Relaxed point defects in Bi2Se2S (Pnma)

Each is one defect in a periodic cell, named by the atoms that it adds and removes. Nearby atoms may have rearranged, and its site needn't be the most stable one. Unless it was free, the lattice is the bulk crystal's, which may come from another functional.

W in place of one Bi atom (Bi23S12Se24W, charge -1, atomic moments summing to 1.8 μB), loosely relaxed in r2SCAN+rVV10:
60
Lattice="0 0 11.3778 11.6411 0 0 0 12.2486 0" pbc="T T T"
S 1.997 2.532 0.245
Bi 7.657 2.898 0.252
Bi 7.603 7.056 0.329
Bi 7.652 11.211 0.277
S 1.923 11.68 0.432
S 1.288 7.097 0.756
Se 5.054 2.756 1.227
Se 5.047 11.376 1.26
Se 5.121 7.058 1.47
Bi 0.118 1.514 1.755
Bi 11.454 4.797 2.015
Bi 0.049 8.991 2.096
Se 8.397 0.953 2.178
Se 8.263 4.936 2.156
Se 8.29 9.142 2.18
Se 2.409 5.099 3.383
Se 2.532 9.308 3.413
Se 2.506 1.202 3.515
Bi 5.962 0.979 3.764
Bi 5.864 5.035 3.838
Bi 5.944 9.13 3.825
Se 10.94 7.235 4.252
Se 10.953 11.305 4.279
Se 10.927 3.191 4.484
S 7.213 3.026 4.968
S 7.136 7.075 5.005
S 7.237 11.179 4.97
Bi 1.839 7.234 5.285
Bi 1.824 11.362 5.29
Bi 1.895 3.192 5.365
Bi 9.752 1.026 6.206
S 4.542 0.915 6.263
S 4.437 4.966 6.316
Bi 9.701 5.171 6.336
S 4.436 9.15 6.304
Bi 9.785 9.307 6.261
Se 0.636 1.094 7.271
Se 0.588 5.306 7.327
Se 0.664 9.254 7.301
Bi 5.752 2.929 7.573
Bi 5.595 7.11 7.62
Bi 5.774 11.177 7.591
Se 9.087 3.093 8.087
Se 9.122 11.314 8.126
Se 9.015 7.286 8.171
Se 3.399 2.774 9.104
Se 3.16 7.089 9.098
Se 3.369 11.342 9.122
Bi 0.017 3.119 9.471
Bi 0.141 11.377 9.617
Bi 11.544 7.261 9.67
Se 6.392 5.045 9.799
Se 6.334 9.094 9.835
Se 6.181 0.908 9.878
S 10.345 1.191 10.757
S 10.352 5.1 10.786
Bi 3.901 4.94 10.95
S 10.46 9.476 10.931
W 3.764 0.907 10.996
Bi 3.795 9.198 10.973

W in place of one Bi atom (Bi23S12Se24W, atomic moments summing to 2.7 μB), loosely relaxed in r2SCAN+rVV10:
60
Lattice="0 0 11.3778 11.6411 0 0 0 12.2486 0" pbc="T T T"
Bi 7.788 11.311 0.342
Bi 7.769 3.124 0.35
Bi 7.65 7.214 0.433
S 1.399 2.974 0.627
S 1.344 7.049 0.606
S 1.365 11.087 0.643
Se 5.141 2.924 1.274
Se 5.155 11.533 1.259
Se 5.164 7.203 1.538
Bi 0.164 0.946 1.894
Bi 0.117 5.014 1.852
Bi 0.077 9.102 1.86
Se 8.421 1.079 2.243
Se 8.33 5.114 2.273
Se 8.308 9.281 2.276
Se 2.58 0.948 3.411
Se 2.555 5.032 3.395
Se 2.533 9.116 3.394
Bi 5.983 1.097 3.797
Bi 5.918 5.178 3.855
Bi 5.893 9.251 3.854
Se 11.021 2.987 4.168
Se 10.995 7.064 4.178
Se 11.012 11.162 4.167
S 7.106 7.239 5.045
S 7.176 11.313 5.048
S 7.185 3.153 5.06
Bi 1.859 7.062 5.249
Bi 1.882 2.98 5.256
Bi 1.878 11.141 5.257
Bi 9.789 0.949 6.121
Bi 9.781 5.023 6.121
Bi 9.777 9.124 6.114
S 4.44 1.061 6.29
S 4.392 5.111 6.35
S 4.386 9.286 6.354
Se 0.644 0.959 7.216
Se 0.635 5.048 7.224
Se 0.629 9.115 7.208
Bi 5.642 3.082 7.595
Bi 5.662 11.287 7.59
Bi 5.561 7.19 7.67
Se 9.111 2.994 7.973
Se 9.035 7.082 7.952
Se 9.106 11.166 7.972
Se 3.18 7.218 9.135
Se 3.346 2.882 9.3
Se 3.353 11.561 9.327
Bi 11.552 3.01 9.478
Bi 11.454 7.102 9.481
Bi 11.545 11.19 9.499
Se 6.543 1.066 9.805
Se 6.412 5.179 9.842
Se 6.418 9.224 9.845
S 10.306 0.977 10.748
S 10.244 5.035 10.746
S 10.225 9.175 10.746
W 4.346 1.107 10.924
Bi 3.927 5.116 10.998
Bi 3.931 9.337 11.002

W in place of one Bi atom (Bi23S12Se24W, charge +4, atomic moments summing to 0.6 μB), loosely relaxed in HSE06:
60
Lattice="0 0 11.3778 11.6411 0 0 0 12.2486 0" pbc="T T T"
Bi 7.769 3.137 0.308
Bi 7.754 11.203 0.301
Bi 7.756 7.174 0.435
S 1.338 7.103 0.714
S 0.98 2.699 0.949
S 0.922 11.539 0.943
Se 5.388 3.049 1.558
Se 5.299 7.179 1.556
Se 5.382 11.305 1.566
W 11.408 1.027 1.808
Bi 11.635 5.155 1.986
Bi 11.627 9.077 2.014
Se 8.928 1.036 2.168
Se 8.452 5.117 2.236
Se 8.46 9.215 2.229
Se 2.255 0.967 3.109
Se 2.523 5.054 3.323
Se 2.514 9.185 3.329
Bi 6.087 5.112 3.825
Bi 6.083 9.246 3.825
Se 10.997 2.758 3.89
Se 10.982 11.473 3.898
Bi 5.904 1.06 4.11
Se 11.022 7.109 4.142
Bi 1.791 3.018 5.074
S 7.235 7.199 5.077
Bi 1.773 11.218 5.076
S 7.218 11.316 5.148
S 7.214 3.077 5.162
Bi 1.922 7.113 5.159
Bi 9.724 0.999 6.079
S 4.294 1.007 6.242
Bi 9.742 5.112 6.216
Bi 9.731 9.129 6.214
S 4.416 5.135 6.284
S 4.412 9.147 6.271
Se 0.66 4.988 7.065
Se 0.639 9.23 7.076
Se 0.579 1.014 7.16
Bi 5.628 7.151 7.502
Bi 5.477 3.118 7.65
Bi 5.468 11.186 7.639
Se 9.098 3.033 7.99
Se 9.178 7.115 7.997
Se 9.098 11.221 7.991
Se 3.332 7.174 9.223
Se 3.193 11.257 9.248
Bi 11.507 3.039 9.334
Se 3.193 3.079 9.257
Bi 11.534 11.222 9.286
Bi 0.035 7.145 9.641
Se 6.455 1.037 9.84
Se 6.5 5.072 9.835
Se 6.488 9.242 9.849
S 10.381 5.113 10.722
S 10.416 9.186 10.726
S 10.425 0.998 10.849
Bi 4.083 5.141 11.044
Bi 4.071 9.188 11.047
Bi 4.081 1.041 11.089

W in place of one Bi atom (Bi23S12Se24W, charge +3), relaxed in HSE06:
60
Lattice="0 0 11.3778 11.6411 0 0 0 12.2486 0" pbc="T T T"
Bi 7.786 3.12 0.321
Bi 7.783 11.222 0.327
Bi 7.762 7.175 0.432
S 1.35 7.096 0.681
S 0.963 2.751 0.864
S 0.794 11.456 0.857
Se 5.296 7.173 1.546
Se 5.39 3.041 1.559
Se 5.385 11.305 1.564
W 11.457 1.015 1.757
Bi 0.037 5.136 1.975
Bi 0.023 9.052 2.031
Se 8.934 1.033 2.162
Se 8.451 5.122 2.239
Se 8.452 9.206 2.241
Se 2.23 0.976 3.113
Se 2.534 5.075 3.336
Se 2.515 9.167 3.347
Bi 6.086 5.112 3.817
Bi 6.077 9.241 3.816
Se 11.029 2.756 3.861
Se 11.005 11.466 3.885
Bi 5.909 1.056 4.104
Se 11.022 7.104 4.157
Bi 1.834 2.968 5.045
S 7.226 7.196 5.072
Bi 1.799 11.258 5.068
S 7.213 11.305 5.141
S 7.215 3.076 5.151
Bi 1.9 7.1 5.209
Bi 9.756 1.011 6.081
Bi 9.767 5.107 6.23
Bi 9.745 9.134 6.21
S 4.315 1.01 6.256
S 4.431 5.127 6.297
S 4.417 9.146 6.288
Se 0.657 5.011 7.096
Se 0.623 9.23 7.108
Se 0.589 1.015 7.172
Bi 5.637 7.151 7.516
Bi 5.5 3.116 7.655
Bi 5.473 11.177 7.652
Se 9.103 3.033 7.994
Se 9.142 7.125 7.991
Se 9.089 11.243 7.979
Se 3.33 7.17 9.219
Se 3.206 3.072 9.254
Bi 11.5 11.239 9.331
Se 3.191 11.259 9.256
Bi 11.508 3.08 9.393
Bi 0.001 7.168 9.598
Se 6.492 5.073 9.842
Se 6.45 1.032 9.866
Se 6.478 9.242 9.853
S 10.354 5.145 10.728
S 10.369 9.167 10.723
S 10.389 1.033 10.821
Bi 4.072 5.14 11.044
Bi 4.062 9.183 11.05
Bi 4.069 1.044 11.105

W in place of one Bi atom (Bi23S12Se24W, charge +2, atomic moments summing to 0.9 μB), loosely relaxed in HSE06:
60
Lattice="0 0 11.3778 11.6411 0 0 0 12.2486 0" pbc="T T T"
Bi 7.774 3.097 0.336
Bi 7.762 7.186 0.441
Bi 7.775 11.265 0.351
S 1.373 7.098 0.635
S 0.974 2.747 0.811
S 0.941 11.469 0.846
Se 5.287 7.176 1.543
Se 5.365 3.051 1.551
Se 5.355 11.301 1.556
W 11.418 1.007 1.802
Bi 0.074 5.08 1.906
Bi 0.05 9.142 1.917
Se 8.872 1.026 2.176
Se 8.444 5.115 2.238
Se 8.443 9.222 2.244
Se 2.259 0.989 3.127
Se 2.538 5.076 3.339
Se 2.513 9.156 3.343
Bi 6.073 5.116 3.808
Bi 6.06 9.249 3.813
Se 11.026 2.769 3.866
Se 11.006 11.438 3.876
Bi 5.845 1.059 4.103
Se 11.005 7.114 4.179
Bi 1.831 2.966 5.042
S 7.186 3.064 5.137
S 7.212 7.202 5.065
Bi 1.804 11.25 5.053
S 7.191 11.326 5.123
Bi 1.864 7.103 5.209
Bi 9.754 1 6.102
Bi 9.789 5.118 6.195
Bi 9.783 9.114 6.174
S 4.312 1.007 6.292
S 4.439 5.125 6.307
S 4.428 9.163 6.299
Se 0.654 5.009 7.122
Se 0.638 9.223 7.126
Se 0.591 0.999 7.182
Bi 5.638 7.155 7.536
Bi 5.515 3.122 7.667
Bi 5.504 11.179 7.663
Se 9.091 3.023 7.983
Se 9.137 7.124 7.963
Se 9.086 11.225 7.98
Se 3.199 3.077 9.25
Se 3.321 7.17 9.199
Se 3.197 11.258 9.242
Bi 11.504 3.049 9.409
Bi 11.487 11.241 9.382
Bi 11.631 7.154 9.572
Se 6.487 5.079 9.845
Se 6.42 1.036 9.888
Se 6.473 9.237 9.858
S 10.339 5.137 10.71
S 10.325 9.143 10.703
S 10.359 0.997 10.868
Bi 4.06 5.149 11.035
Bi 4.05 9.187 11.036
Bi 4.01 1.04 11.109

W in place of one Bi atom (Bi23S12Se24W, charge +1, atomic moments summing to 1.8 μB), relaxed in HSE06:
60
Lattice="0 0 11.3778 11.6411 0 0 0 12.2486 0" pbc="T T T"
Bi 7.745 3.048 0.369
Bi 7.726 7.151 0.417
Bi 7.728 11.244 0.375
S 1.388 7.129 0.607
S 1.074 2.799 0.793
S 1.014 11.451 0.786
Se 5.258 7.151 1.519
Se 5.32 3.027 1.554
Se 5.304 11.273 1.567
W 11.46 1.021 1.91
Bi 0.12 5.07 1.889
Bi 0.097 9.193 1.897
Se 8.71 1.018 2.198
Se 8.425 5.102 2.228
Se 8.421 9.184 2.232
Se 2.218 1.015 3.115
Se 2.536 5.106 3.359
Se 2.514 9.179 3.36
Bi 6.064 5.107 3.808
Bi 6.055 9.217 3.811
Se 10.988 2.861 3.898
Se 10.981 11.438 3.887
Bi 6.109 1.038 3.976
Se 10.983 7.131 4.188
Bi 1.802 2.989 5.056
S 7.239 3.113 5.15
S 7.212 7.174 5.058
S 7.238 11.231 5.141
Bi 1.787 11.288 5.058
Bi 1.823 7.137 5.237
S 4.419 0.991 6.174
Bi 9.781 1.032 6.206
Bi 9.814 5.121 6.182
Bi 9.797 9.166 6.194
S 4.442 5.09 6.304
S 4.437 9.143 6.3
Se 0.673 5.028 7.128
Se 0.658 9.25 7.124
Se 0.633 1.027 7.189
Bi 5.642 7.127 7.537
Bi 5.543 3.069 7.61
Bi 5.528 11.188 7.611
Se 9.122 3.047 8.033
Se 9.14 7.145 7.953
Se 9.105 11.254 8.029
Se 3.205 3.046 9.207
Se 3.31 7.145 9.17
Se 3.195 11.246 9.205
Bi 11.55 3.068 9.548
Bi 11.625 7.171 9.547
Bi 11.533 11.259 9.537
Se 6.46 5.06 9.83
Se 6.445 9.216 9.842
Se 6.383 1.009 9.89
S 10.329 5.171 10.707
S 10.309 9.158 10.696
S 10.391 1.032 10.987
Bi 4.037 5.11 11.01
Bi 4.016 9.166 11.008
Bi 3.951 1.019 11.088

Ru in place of one Bi atom (Bi23RuS12Se24, charge -1), loosely relaxed in r2SCAN+rVV10:
60
Lattice="0 0 11.3778 11.6411 0 0 0 12.2486 0" pbc="T T T"
S 10.452 1.018 0.007
Bi 7.662 3.053 0.434
Bi 7.695 7.173 0.41
Bi 7.685 11.302 0.431
S 1.462 7.069 0.557
S 1.354 2.83 0.733
S 1.352 11.449 0.71
Se 5.151 3.108 1.519
Se 5.208 7.167 1.505
Se 5.168 11.229 1.51
Ru 0.44 0.999 1.908
Bi 0.161 5.007 1.918
Bi 0.18 9.268 1.908
Se 8.244 1.047 2.344
Se 8.411 5.107 2.267
Se 8.424 9.212 2.258
Se 2.496 1.009 3.298
Se 2.567 5.118 3.407
Se 2.58 9.138 3.384
Se 11.151 11.521 3.665
Bi 5.83 1.051 3.759
Se 11.146 2.768 3.77
Bi 5.963 5.131 3.799
Bi 5.975 9.229 3.803
Se 10.989 7.15 4.191
S 7.216 7.19 5.043
S 7.116 3.067 5.067
S 7.138 11.311 5.063
Bi 1.859 2.978 5.186
Bi 1.847 11.276 5.16
Bi 1.839 7.127 5.31
Bi 9.711 1.004 6.13
Bi 9.78 5.064 6.142
Bi 9.756 9.148 6.192
S 4.333 1.003 6.343
S 4.437 5.11 6.297
S 4.448 9.163 6.29
Se 0.595 0.99 7.116
Se 0.636 5.028 7.143
Se 0.618 9.238 7.175
Bi 5.707 7.138 7.535
Bi 5.637 11.237 7.547
Bi 5.627 3.045 7.556
Se 9.103 7.102 7.944
Se 9.049 2.978 7.991
Se 9.039 11.28 8.023
Se 3.157 3.087 9.109
Se 3.254 7.167 9.054
Se 3.169 11.23 9.104
Bi 0.051 7.117 9.564
Bi 11.564 11.303 9.692
Bi 11.573 2.948 9.759
Se 6.42 5.103 9.833
Se 6.412 9.204 9.849
Se 6.367 1.029 9.862
S 10.321 5.095 10.726
S 10.354 9.169 10.704
Bi 3.843 1.027 10.986
Bi 3.906 5.134 10.956
Bi 3.905 9.195 10.963

Ru in place of one Bi atom (Bi23RuS12Se24, charge +1, atomic moments summing to 1.7 μB), relaxed in r2SCAN+rVV10:
60
Lattice="0 0 11.3778 11.6411 0 0 0 12.2486 0" pbc="T T T"
Bi 7.812 11.253 0.345
Bi 7.748 3.063 0.405
Bi 7.654 7.159 0.414
S 1.387 3.056 0.621
S 1.352 7.091 0.602
S 1.379 11.135 0.636
Se 5.087 2.811 1.205
Se 5.165 11.527 1.185
Se 5.144 7.147 1.5
Bi 0.113 5.065 1.847
Bi 0.19 0.994 1.897
Bi 0.102 9.155 1.86
Se 8.407 1.026 2.267
Se 8.292 5.071 2.273
Se 8.28 9.23 2.275
Se 2.591 0.996 3.417
Se 2.548 5.079 3.409
Se 2.539 9.16 3.404
Bi 5.952 1.056 3.799
Bi 5.866 5.133 3.877
Bi 5.863 9.203 3.853
Se 11.018 3.03 4.167
Se 10.986 7.121 4.199
Se 11.01 11.211 4.159
S 7.178 3.1 5.016
S 7.091 7.184 5.024
S 7.159 11.26 5.039
Bi 1.869 3.032 5.264
Bi 1.852 7.114 5.265
Bi 1.863 11.197 5.26
Bi 9.798 1.011 6.114
Bi 9.786 5.087 6.12
Bi 9.786 9.174 6.125
S 4.446 1.028 6.293
S 4.399 5.071 6.378
S 4.39 9.246 6.359
Se 0.644 1.003 7.231
Se 0.629 5.091 7.236
Se 0.632 9.167 7.234
Bi 5.683 11.254 7.54
Bi 5.705 3.049 7.584
Bi 5.595 7.149 7.665
Se 9.088 3.033 7.973
Se 9.031 7.128 7.951
Se 9.088 11.227 7.976
Se 3.201 7.184 9.133
Se 3.452 2.753 9.332
Se 3.424 11.567 9.371
Bi 11.511 3.052 9.503
Bi 11.451 7.135 9.498
Bi 11.509 11.234 9.513
Se 6.502 1.018 9.803
Se 6.43 5.12 9.833
Se 6.44 9.199 9.837
S 10.276 1.033 10.77
S 10.213 5.086 10.759
S 10.22 9.211 10.759
Ru 4.402 1.025 10.882
Bi 3.943 5.068 10.975
Bi 3.97 9.268 11.009

Ru in place of one Bi atom (Bi23RuS12Se24, charge +3), loosely relaxed in r2SCAN+rVV10:
60
Lattice="0 0 11.3778 11.6411 0 0 0 12.2486 0" pbc="T T T"
S 10.764 2.065 0.306
Bi 7.734 11.041 0.313
Bi 7.749 2.927 0.437
Bi 7.8 6.996 0.376
S 1.419 7.29 0.647
S 0.773 11.647 0.778
S 0.922 2.757 0.933
Se 5.292 7.036 1.513
Se 5.284 2.888 1.612
Se 5.306 11.144 1.565
Bi 11.608 9.358 1.792
Bi 11.596 5.269 1.926
Se 8.819 0.802 2.136
Se 8.46 9.064 2.217
Ru 11.527 1.066 2.256
Se 8.456 4.978 2.251
Se 2.259 1.069 3.158
Se 2.551 5.148 3.261
Se 2.557 9.314 3.273
Bi 5.965 4.988 3.84
Bi 6.022 9.125 3.824
Bi 6.012 0.931 4.004
Se 10.997 2.977 3.989
Se 11.039 11.506 3.998
Se 11.002 7.241 4.216
S 7.239 7.036 5.04
S 7.246 2.984 5.145
Bi 1.874 3.105 5.087
Bi 1.982 7.273 5.059
Bi 1.895 11.309 5.132
S 7.251 11.133 5.167
Bi 9.683 5.297 6.023
Bi 9.724 1.126 6.082
S 4.333 0.891 6.157
S 4.407 4.975 6.273
S 4.434 9.002 6.276
Bi 9.695 9.271 6.262
Se 0.626 5.153 7.024
Se 0.641 9.371 7.129
Se 0.614 1.111 7.182
Bi 5.708 7.014 7.531
Bi 5.524 2.959 7.627
Bi 5.531 11.092 7.647
Se 9.101 3.142 7.975
Se 9.138 7.199 7.974
Se 9.075 11.387 8.083
Bi 0.015 3.312 8.948
Se 3.305 6.997 9.134
Se 3.162 2.937 9.227
Se 3.124 11.111 9.214
Bi 11.609 11.213 9.344
Bi 0.095 7.231 9.618
Se 6.323 0.873 9.849
Se 6.471 4.926 9.819
Se 6.442 9.071 9.778
S 10.325 9.211 10.643
S 10.415 5.29 10.703
Bi 4.037 5.015 11.031
Bi 3.989 8.99 11.023
Bi 3.886 0.849 11.113

Ru in place of one Bi atom (Bi23RuS12Se24, charge -3), loosely relaxed in r2SCAN+rVV10:
60
Lattice="0 0 11.3778 11.6411 0 0 0 12.2486 0" pbc="T T T"
Bi 7.618 3.029 0.37
Bi 7.655 7.153 0.439
Bi 7.624 11.283 0.352
S 1.45 3.331 0.621
S 1.327 7.124 0.627
S 1.411 10.963 0.645
Ru 1.332 1.023 1.053
Se 5.153 3.097 1.545
Se 5.165 11.218 1.533
Se 5.172 7.153 1.583
Bi 0.033 5.116 1.887
Bi -0.001 9.136 1.864
Se 8.368 1.023 2.23
Se 8.359 5.091 2.296
Se 8.355 9.202 2.286
Se 2.618 1.018 3.184
Se 2.528 5.147 3.429
Se 2.505 9.14 3.386
Bi 5.907 1.055 3.764
Bi 5.949 5.131 3.848
Bi 5.941 9.212 3.844
Se 10.978 3.016 4.13
Se 10.963 11.268 4.132
Se 11.007 7.147 4.273
Bi 1.846 3.013 5.132
S 7.177 3.072 5.103
S 7.173 7.19 5.101
Bi 1.833 11.262 5.098
S 7.174 11.278 5.106
Bi 1.885 7.146 5.335
Bi 9.832 5.032 6.039
Bi 9.808 9.261 6.069
Bi 9.792 1.021 6.185
S 4.401 0.992 6.328
S 4.444 5.065 6.356
S 4.43 9.178 6.354
Se 0.658 1.023 7.219
Se 0.673 5.084 7.165
Se 0.646 9.199 7.184
Bi 5.667 3.001 7.632
Bi 5.629 7.126 7.637
Bi 5.689 11.243 7.607
Se 9.064 7.138 7.922
Se 9.149 3.056 8.032
Se 9.149 11.244 8.044
Se 3.205 3.078 9.124
Se 3.167 7.153 9.112
Se 3.207 11.216 9.135
Bi 11.638 3.127 9.534
Bi 11.405 7.138 9.451
Bi 0.048 11.168 9.524
Se 6.644 1.021 9.773
Se 6.379 5.111 9.872
Se 6.376 9.167 9.881
S 10.205 5.127 10.783
S 10.226 9.172 10.753
Bi 3.824 5.082 11.008
Bi 3.82 9.208 11.019
Bi 3.638 1.014 11.116
S 11.055 1.008 11.083

Ru in place of one Bi atom (Bi23RuS12Se24, charge -2, atomic moments summing to 0.9 μB), loosely relaxed in r2SCAN+rVV10:
60
Lattice="0 0 11.3778 11.6411 0 0 0 12.2486 0" pbc="T T T"
Bi 7.627 3.033 0.382
Bi 7.654 7.152 0.434
Bi 7.628 11.264 0.366
S 1.48 3.339 0.635
S 1.313 7.129 0.641
S 1.432 10.993 0.633
Ru 1.313 1.091 1.039
Se 5.163 3.087 1.545
Se 5.167 11.223 1.537
Se 5.172 7.151 1.579
Bi -0.001 5.129 1.888
Bi 0.014 9.168 1.874
Se 8.388 1.017 2.237
Se 8.364 5.093 2.297
Se 8.357 9.198 2.286
Se 2.572 0.987 3.185
Se 2.511 5.127 3.408
Se 2.505 9.128 3.394
Bi 5.959 1.049 3.761
Bi 5.957 5.127 3.859
Bi 5.95 9.207 3.85
Se 10.961 3.023 4.143
Se 10.956 11.268 4.144
Se 10.995 7.139 4.267
Bi 1.831 3.004 5.118
S 7.196 3.075 5.105
S 7.178 7.187 5.102
Bi 1.81 11.204 5.145
S 7.19 11.275 5.104
Bi 1.881 7.121 5.314
Bi 9.827 5.042 6.056
Bi 9.794 9.264 6.073
Bi 9.79 1.016 6.166
S 4.396 0.989 6.316
S 4.422 9.183 6.348
S 4.43 5.066 6.351
Se 0.651 1.029 7.223
Se 0.67 5.074 7.195
Se 0.66 9.201 7.157
Bi 5.648 2.996 7.619
Bi 5.623 7.127 7.63
Bi 5.673 11.249 7.597
Se 9.075 7.154 7.931
Se 9.135 3.043 8.037
Se 9.155 11.255 8.055
Se 3.215 3.062 9.13
Se 3.171 7.155 9.118
Se 3.21 11.223 9.133
Bi 11.583 3.12 9.481
Bi 11.415 7.143 9.472
Bi 0.031 11.167 9.517
Se 6.596 1.021 9.791
Se 6.398 5.109 9.86
Se 6.384 9.17 9.876
S 10.212 5.132 10.774
S 10.236 9.192 10.761
Bi 3.864 5.092 10.998
Bi 3.845 9.202 11.021
Bi 3.717 1.009 11.075
S 11.028 1.015 11.104

Ru in place of one Bi atom (Bi23RuS12Se24, atomic moments summing to 0.9 μB), loosely relaxed in r2SCAN+rVV10:
60
Lattice="0 0 11.3778 11.6411 0 0 0 12.2486 0" pbc="T T T"
Bi 7.652 3.089 0.429
Bi 7.672 7.19 0.409
Bi 7.672 11.299 0.429
S 1.428 7.091 0.586
S 1.378 2.864 0.739
S 1.354 11.373 0.716
Se 5.155 3.127 1.52
Se 5.195 7.184 1.523
Se 5.17 11.246 1.517
Ru 0.468 0.999 1.843
Bi 0.121 9.236 1.942
Bi 0.134 5.031 1.959
Se 8.267 1.064 2.316
Se 8.403 5.129 2.269
Se 8.411 9.224 2.263
Se 2.541 1.002 3.263
Se 2.553 5.129 3.402
Se 2.547 9.127 3.384
Se 11.137 11.557 3.64
Se 11.146 2.697 3.676
Bi 5.878 1.072 3.762
Bi 5.975 5.147 3.807
Bi 5.971 9.248 3.811
Se 10.97 7.139 4.181
Bi 1.844 2.966 5.145
S 7.137 3.09 5.089
S 7.199 7.211 5.065
Bi 1.833 11.274 5.124
S 7.143 11.325 5.08
Bi 1.824 7.126 5.312
Bi 9.686 1.009 6.171
Bi 9.735 5.081 6.215
Bi 9.718 9.152 6.229
S 4.313 1.026 6.326
S 4.409 5.123 6.293
S 4.409 9.189 6.282
Se 0.582 0.999 7.106
Se 0.617 5.01 7.139
Se 0.598 9.252 7.162
Bi 5.662 7.161 7.537
Bi 5.595 11.254 7.545
Bi 5.587 3.062 7.55
Se 9.045 2.979 8.04
Se 9.078 7.115 7.987
Se 9.035 11.292 8.05
Se 3.145 3.108 9.125
Se 3.217 7.188 9.066
Se 3.153 11.252 9.121
Bi 0.056 7.123 9.587
Bi 11.561 2.977 9.733
Bi 11.565 11.283 9.672
Se 6.41 5.126 9.829
Se 6.402 9.224 9.842
Se 6.381 1.047 9.852
S 10.321 5.1 10.74
S 10.34 9.168 10.709
Bi 3.887 1.056 10.982
Bi 3.91 5.163 10.962
Bi 3.904 9.212 10.971
S 10.492 1.012 11.349

Ru in place of one Bi atom (Bi23RuS12Se24, charge +2, atomic moments summing to 0.9 μB), loosely relaxed in r2SCAN+rVV10:
60
Lattice="0 0 11.3778 11.6411 0 0 0 12.2486 0" pbc="T T T"
S 10.885 1.817 0.274
Bi 7.688 2.96 0.434
Bi 7.727 7.049 0.379
Bi 7.623 11.106 0.384
S 1.406 7.218 0.649
S 0.992 2.727 0.801
S 1.18 11.524 0.825
Se 5.243 7.066 1.533
Se 5.203 2.977 1.558
Se 5.169 11.125 1.55
Bi 0.08 9.33 1.814
Bi 11.587 5.158 1.94
Se 8.442 9.113 2.241
Se 8.391 0.901 2.262
Ru 0.307 0.983 2.274
Se 8.424 5.002 2.259
Se 2.524 1.072 3.311
Se 2.531 5.12 3.294
Se 2.581 9.238 3.343
Bi 6.015 0.968 3.758
Bi 5.947 5.012 3.839
Bi 6.021 9.136 3.805
Se 11.128 2.844 3.896
Se 11.135 11.49 3.943
Se 11.011 7.205 4.201
S 7.176 2.984 5.112
S 7.219 7.049 5.06
Bi 1.962 7.207 5.116
S 7.211 11.188 5.126
Bi 1.915 3.095 5.182
Bi 1.941 11.279 5.201
Bi 9.717 1.093 6.019
Bi 9.652 5.317 6.031
Bi 9.717 9.32 6.239
S 4.338 0.885 6.293
S 4.393 5.006 6.282
S 4.438 9.057 6.283
Se 0.571 5.134 7.066
Se 0.593 1.1 7.15
Se 0.64 9.366 7.179
Bi 5.683 7.051 7.542
Bi 5.512 2.93 7.591
Bi 5.616 11.151 7.552
Se 9.039 3.11 7.921
Se 9.113 7.234 7.954
Se 9.104 11.39 8.051
Bi 11.532 3.294 9.022
Se 3.243 7.041 9.089
Se 3.125 2.989 9.183
Se 3.134 11.113 9.171
Bi 0.057 11.268 9.413
Bi 0.051 7.225 9.633
Se 6.32 0.911 9.85
Se 6.436 4.997 9.839
Se 6.406 9.088 9.837
S 10.36 5.243 10.694
S 10.37 9.277 10.68
Bi 3.834 0.875 11.031
Bi 3.973 5.053 10.98
Bi 3.92 9.02 11.005

Ru in place of one Bi atom (Bi23RuS12Se24, charge +3), loosely relaxed in HSE06:
60
Lattice="0 0 11.3778 11.6411 0 0 0 12.2486 0" pbc="T T T"
S 10.776 2.055 0.309
Bi 7.709 11.057 0.335
Bi 7.737 2.927 0.441
Bi 7.752 6.997 0.379
S 1.388 7.282 0.664
S 0.732 11.63 0.776
S 0.899 2.751 0.944
Se 5.287 7.036 1.511
Se 5.304 2.89 1.599
Se 5.308 11.143 1.559
Bi 11.619 9.374 1.793
Bi 11.615 5.269 1.931
Se 8.797 0.821 2.13
Se 8.437 4.992 2.231
Se 8.435 9.061 2.193
Ru 11.491 1.067 2.267
Se 2.214 1.056 3.161
Se 2.522 5.151 3.273
Se 2.518 9.304 3.283
Bi 6.027 4.989 3.839
Bi 6.076 9.129 3.821
Bi 6.054 0.937 4.029
Se 10.979 2.968 3.993
Se 11.034 11.522 4.007
Se 11.002 7.227 4.231
S 7.233 7.042 5.044
Bi 1.956 7.264 5.034
S 7.246 2.993 5.14
Bi 1.836 3.083 5.057
Bi 1.868 11.316 5.11
S 7.247 11.132 5.162
Bi 9.71 5.311 6.037
Bi 9.753 1.131 6.102
S 4.375 0.891 6.16
S 4.422 4.975 6.268
S 4.444 9.006 6.275
Bi 9.72 9.276 6.271
Se 0.619 5.149 7.026
Se 0.641 9.371 7.133
Se 0.617 1.114 7.171
Bi 5.654 7.016 7.53
Bi 5.486 2.971 7.635
Bi 5.498 11.08 7.649
Se 9.108 3.151 7.953
Se 9.166 7.209 7.963
Se 9.1 11.371 8.064
Bi 11.635 3.322 8.927
Se 3.183 2.942 9.237
Se 3.32 7.003 9.171
Se 3.156 11.112 9.228
Bi 11.613 11.16 9.312
Bi 0.071 7.223 9.641
Se 6.473 4.929 9.821
Se 6.437 9.077 9.787
Se 6.344 0.876 9.85
S 10.335 9.215 10.638
S 10.434 5.272 10.7
Bi 4.078 5.013 11.025
Bi 4.028 8.995 11.025
Bi 3.951 0.855 11.099
